Relaxed structures from a DFT study of the aqueous cleavage of the Si-N bond of Si(NH2)3-N(SiH3)2 (a cluster model of silicon nitride) by water (helped by H2PO4⁻); 3 further explicit waters

They can include metastable forms and fragments. Learned potentials proposed many of the starting structures.

The reactants' complex (22 H, 4 N, 8 O, 1 P and 3 Si atoms, charge -1, singlet), relaxed in B3LYP-D4 in a continuum of water:
38
pbc="F F F"
N -0.58 -0.829 0.748
Si 1.197 -0.827 0.323
N 1.732 0.75 0.109
N 1.218 -1.73 -1.131
N 2.01 -1.602 1.627
Si 2.763 -3.16 1.356
Si 2.127 -0.918 3.234
O -0.657 -0.574 -3.064
O -3.061 2.219 -2.3
P -2.841 1.548 -0.954
O -4.285 1.501 -0.174
O -2.371 0.095 -1.093
O -1.976 2.363 0.006
O 0.356 3.03 -1.288
O -1.338 1.37 2.384
O -0.74 2.137 -3.741
H -0.796 -0.177 1.536
H -0.915 -1.76 1.025
H 2.397 1.178 0.748
H 1.258 1.451 -0.472
H 2.091 -1.766 -1.659
H 0.747 -2.634 -1.175
H 3.377 -3.558 2.648
H 1.771 -4.185 0.954
H 3.82 -3.086 0.319
H 3.543 -0.661 3.598
H 1.552 -1.845 4.24
H 1.375 0.356 3.251
H 0.071 -0.922 -2.503
H -1.347 -0.331 -2.391
H -4.955 0.996 -0.662
H -1.226 -0.493 -0.029
H 0.099 2.773 -2.202
H -0.466 2.845 -0.77
H -1.629 1.777 1.516
H -2.151 1.261 2.898
H -0.548 1.179 -3.624
H -1.619 2.229 -3.289

The products' complex (22 H, 4 N, 8 O, 1 P and 3 Si atoms, charge -1, singlet), relaxed in B3LYP-D4 in a continuum of water:
38
pbc="F F F"
N 1.244 2.356 0.314
Si 0.892 1.131 -1.166
N 1.853 2.114 -2.189
N 0.566 -0.064 -2.711
N -1.541 -1.411 0.269
Si -3.281 -1.417 0.295
Si -0.539 -2.812 0.002
O -1.97 2.334 1.158
O 0.809 0.154 4.639
P 0.477 0.249 3.166
O 1.582 -0.268 2.239
O -0.811 -0.745 2.979
O 0.013 1.65 2.731
O 3.141 -2.014 -1.485
O -0.761 1.286 -1.038
O 1.501 -0.176 -0.343
H 0.801 2.079 1.221
H 0.917 3.306 0.111
H 2.328 2.957 -1.883
H 2.034 1.919 -3.169
H 1.43 -0.477 -3.076
H 0.113 0.422 -3.492
H -3.89 -1.601 -1.05
H -3.733 -2.527 1.167
H -3.753 -0.121 0.839
H -1.401 -3.998 0.233
H -0.023 -2.863 -1.39
H 0.608 -2.864 0.934
H 2.565 -2.745 -1.753
H -1.049 -0.911 2.035
H -0.043 -0.848 -2.466
H -2.758 1.792 1.316
H -1.294 2.023 1.832
H 2.249 2.432 0.499
H -1.166 -0.539 -0.13
H 2.533 -1.365 -1.05
H -1.173 1.738 -0.259
H 1.529 -0.175 0.672

An intermediate (22 H, 4 N, 8 O, 1 P and 3 Si atoms, charge -1, singlet), relaxed in B3LYP-D4 in a continuum of water:
38
pbc="F F F"
N -0.86 2.077 0.041
Si -0.941 0.115 0.082
N -0.994 0.16 -1.908
N -0.995 -1.824 -0.111
N -0.867 0.049 1.901
Si 0.68 0.053 2.665
Si -2.354 0.006 2.771
O 1.408 -2.79 -1.598
O 3.273 0.22 -0.236
P 1.972 0.559 -0.955
O 1.759 2.068 -1.145
O 1.808 -0.206 -2.278
O 0.797 0.051 0.012
O 0.099 2.857 -3.097
O -2.681 0.106 0.071
O 3.358 -2.372 0.442
H 0.079 2.359 -0.295
H -0.982 2.454 0.983
H -0.112 -0.203 -2.308
H -1.775 -0.389 -2.273
H -0.19 -2.201 -0.645
H -0.958 -2.261 0.813
H 1.508 -1.153 2.403
H 0.46 0.058 4.142
H 1.505 1.258 2.388
H -3.185 -1.201 2.51
H -2.044 -0.035 4.23
H -3.214 1.206 2.584
H 0.765 2.554 -2.418
H 2.056 -2.829 -0.862
H -1.852 -2.162 -0.556
H 1.545 -1.866 -1.943
H 0.427 2.507 -3.938
H -1.549 2.544 -0.556
H -3.129 0.939 -0.123
H -1.087 1.102 -2.308
H 2.919 -2.413 1.305
H 3.351 -1.397 0.209

An intermediate (22 H, 4 N, 8 O, 1 P and 3 Si atoms, charge -1, singlet), relaxed in B3LYP-D4 in a continuum of water:
38
pbc="F F F"
N 0.203 -2.663 -0.645
Si -0.116 -0.673 -0.624
N 0.009 -0.736 1.1
N 1.197 -0.517 -1.744
N -1.733 -0.864 -1.299
Si -3.036 -1.344 -0.261
Si -1.941 -0.612 -3.004
O 3.422 0.724 -0.315
O 1.385 4.082 2.602
P 1.23 2.64 2.179
O 2.397 1.841 2.984
O 1.524 2.421 0.669
O -0.107 1.999 2.555
O -0.211 1.179 -0.594
O 2.725 -0.671 1.983
O -2.108 2.307 0.871
H -0.455 -3.176 -0.051
H 1.142 -2.919 -0.321
H -0.24 -1.578 1.613
H -0.2 0.103 1.648
H 1.226 0.315 -2.329
H 1.553 -1.319 -2.258
H -4.216 -1.693 -1.087
H -3.437 -0.276 0.692
H -2.654 -2.53 0.55
H -1.248 -1.658 -3.803
H -1.398 0.702 -3.431
H -3.387 -0.658 -3.329
H 2.775 0.204 -0.845
H 2.846 1.431 0.072
H 2.501 0.897 2.685
H 0.099 -3.054 -1.586
H 0.564 1.702 -0.069
H -1.049 1.546 -0.189
H 3.169 -0.297 1.186
H 1.791 -0.78 1.669
H -2.815 1.697 1.133
H -1.406 2.227 1.588

An intermediate (22 H, 4 N, 8 O, 1 P and 3 Si atoms, charge -1, singlet), relaxed in B3LYP-D4 in a continuum of water:
38
pbc="F F F"
N 0.234 -2.632 -0.661
Si -0.157 -0.548 -0.647
N -0.049 -0.714 1.082
N 1.186 -0.463 -1.757
N -1.754 -0.898 -1.342
Si -3.041 -1.37 -0.29
Si -1.934 -0.752 -3.056
O 3.444 0.614 -0.37
O 1.494 4.091 2.681
P 1.272 2.665 2.28
O 2.449 1.812 2.961
O 1.539 2.51 0.704
O -0.065 2.037 2.607
O -0.25 1.194 -0.617
O 2.627 -0.653 1.972
O -2.184 2.379 1.006
H -0.426 -3.16 -0.083
H 1.171 -2.864 -0.317
H -0.321 -1.572 1.555
H -0.286 0.103 1.648
H 1.21 0.358 -2.36
H 1.501 -1.278 -2.276
H -4.247 -1.683 -1.095
H -3.402 -0.308 0.688
H -2.682 -2.577 0.503
H -1.161 -1.792 -3.787
H -1.461 0.567 -3.55
H -3.365 -0.904 -3.419
H 2.709 0.172 -0.87
H 3 1.399 0.008
H 2.5 0.858 2.65
H 0.158 -3.023 -1.604
H 0.834 1.975 0.192
H -1.055 1.552 -0.183
H 3.103 -0.346 1.167
H 1.69 -0.745 1.646
H -2.839 1.716 1.274
H -1.44 2.285 1.662

An intermediate (22 H, 4 N, 8 O, 1 P and 3 Si atoms, charge -1, singlet), relaxed in B3LYP-D4 in a continuum of water:
38
pbc="F F F"
N -1.265 1.543 0.252
Si -0.479 0.246 -0.925
N -1.951 0.007 -1.787
N 0.713 1.367 -1.447
N 0.428 -1.198 -2.211
Si 0.137 -2.864 -1.585
Si 0.102 -0.974 -3.961
O -3.293 0.153 1.951
O -0.388 0.956 4.849
P 0.086 0.605 3.459
O 1.525 -0.133 3.675
O 0.339 1.82 2.553
O -0.816 -0.422 2.742
O 2.556 -0.645 1.163
O -0.078 -0.826 0.281
O 2.654 2.144 1.298
H -0.633 1.763 1.056
H -1.494 2.423 -0.219
H -2.798 0.482 -1.487
H -2.195 -0.857 -2.259
H 0.853 2.241 -0.948
H 1.541 1.127 -1.98
H 0.334 -3.776 -2.744
H -1.261 -2.991 -1.139
H 1.13 -3.196 -0.55
H 0.064 0.464 -4.287
H -1.189 -1.635 -4.244
H 1.184 -1.64 -4.723
H -2.401 -0.063 2.345
H -3.728 0.718 2.605
H 1.941 -0.396 2.814
H -2.134 1.194 0.684
H 1.428 -1.015 -2.051
H 2.725 0.322 1.081
H -0.408 -0.678 1.226
H 1.67 -0.766 0.752
H 1.796 2.058 1.808
H 3.305 2.443 1.95
